Tetragonal ZnCd2F2Br4 from first principles

ZnCd2F2Br4 was derived from Cd3F2Br4 (I4/mmm; itself a randomly generated crystal) by replacing 33.3% of the Cd by Zn in an ordered pattern, then rearranging the Zn and Cd atoms into a pattern of space group P4/mmm.

VASP relaxed the cell in r2SCAN, with PBE PAW potentials (F, Zn, Br, Cd), a 520 eV cutoff, Gaussian smearing of 0.02 eV. That geometry also served for the hybrid PBE0@PBE (GPAW).

Computing times, on virtual CPUs of a shared Intel Xeon server
Method | k-points | One run
r2SCAN (VASP) | 3×3×3 | not given
r2SCAN (GPAW) | 3×3×3 | 23 min on 8 CPUs
SCAN (GPAW) | 3×3×3 | 24 min on 8 CPUs
PBE0@PBE (GPAW) | 2×2×2 | 4.1 min on 6 CPUs
One run is the wall time to compute the 18-atom cell from scratch, at fixed geometry with those k-points, plus any analysis of its bands, orbitals and charges, which differs between methods.

A machine-learned potential finds that this structure, once disturbed, distorts and gains at least 19 meV per atom. The formation energy's elemental references include the Br2 molecule.

The crystal is tetragonal (P4/mmm). Its primitive cell in extended XYZ format, in Å:
18
Lattice="0 7.8383 0 7.8383 0 0 0 0 -8.0912" pbc="T T T"
F 3.919 0 -6.213
F 0 3.919 -1.879
F 0 3.919 -6.213
F 3.919 0 -1.879
Br 5.951 1.888 -4.046
Br 2.03 5.809 0
Br 1.888 5.951 -4.046
Br 5.809 2.03 0
Br 1.888 1.888 -4.046
Br 5.809 5.809 0
Br 2.03 2.03 0
Br 5.951 5.951 -4.046
Cd 0 0 -4.046
Cd 3.919 3.919 0
Cd 3.919 0 -4.046
Cd 0 3.919 -4.046
Zn 0 3.919 0
Zn 3.919 0 0

Property | r2SCAN | PBE0@PBE
Band gap (eV) | 2.04 | 3.24
Formation energy (eV/atom) | −1.450 | n/a
Volume per atom (Å³) | 27.62 | n/a
Harmonic-mean electron mass (m_e) | 0.288 | n/a

In r2SCAN the gap is direct in this ordered cell; the valence edge is mainly Br p; the conduction edge is mainly Cd s and Zn s. Local-orbital LDA in the program CP2K disagrees on the band gap, giving 1.16 eV.

At 0 K, PBEsol in the program GPAW finds it unstable, with imaginary vibration at the zone centre (down to 106i cm⁻¹). In r2SCAN another ordering, of space group Immm, lies 8 meV/atom lower.